Relaxed structures from a DFT study of gaseous RuCp(allyl); name: (allyl)(cyclopentadienyl)ruthenium

They can include metastable forms and fragments. An ion may have rearranged or come apart. Learned potentials proposed many of the starting structures.

The neutral form of RuCp(allyl) (8 C, 10 H and 1 Ru atoms, singlet), relaxed in ωB97X-D3(BJ):
19
pbc="F F F"
Ru 0.257 0.041 0.349
C 0.761 -1.896 -0.563
C 0.204 -2.124 0.731
C -1.126 -1.611 0.794
C -1.382 -0.976 -0.465
C -0.214 -1.153 -1.305
H 1.74 -2.22 -0.912
H 0.726 -2.609 1.558
H -1.808 -1.684 1.639
H -2.308 -0.484 -0.761
H -0.117 -0.815 -2.337
C 1.462 1.619 -0.406
C 0.129 2.092 -0.261
C -0.498 1.916 1.002
H 1.941 1.616 -1.388
H 2.152 1.759 0.444
H -0.474 2.315 -1.149
H 0.115 2.068 1.907
H -1.56 2.146 1.125

The cation of RuCp(allyl) (8 C, 10 H and 1 Ru atoms, charge +1, doublet), relaxed in ωB97X-D3(BJ):
19
pbc="F F F"
Ru -0.534 0.355 0.124
C 0.604 0.969 1.967
C -0.125 -0.23 2.259
C 0.289 -1.244 1.362
C 1.261 -0.651 0.471
C 1.481 0.717 0.885
H 0.472 1.925 2.476
H -0.896 -0.327 3.025
H -0.059 -2.276 1.342
H 1.804 -1.173 -0.318
H 2.187 1.418 0.443
C -0.018 1.016 -1.866
C -1.24 0.298 -1.868
C -1.258 -1.029 -1.367
H 0.917 0.513 -2.133
H -0.04 2.092 -2.064
H -2.187 0.849 -1.962
H -2.226 -1.509 -1.186
H -0.434 -1.713 -1.59

The anion of RuCp(allyl) (8 C, 10 H and 1 Ru atoms, charge -1, doublet), relaxed in ωB97X-D3(BJ):
19
pbc="F F F"
Ru 0.211 0.115 0.279
C 0.756 -1.912 -0.536
C 0.236 -2.125 0.775
C -1.101 -1.626 0.813
C -1.432 -1.14 -0.502
C -0.281 -1.32 -1.337
H 1.753 -2.192 -0.881
H 0.781 -2.557 1.616
H -1.771 -1.655 1.673
H -2.401 -0.747 -0.814
H -0.213 -1.085 -2.401
C 1.516 1.67 -0.358
C 0.133 2.082 -0.281
C -0.481 1.981 1.023
H 1.995 1.646 -1.347
H 2.202 1.989 0.445
H -0.444 2.356 -1.177
H 0.096 2.319 1.901
H -1.555 2.2 1.107
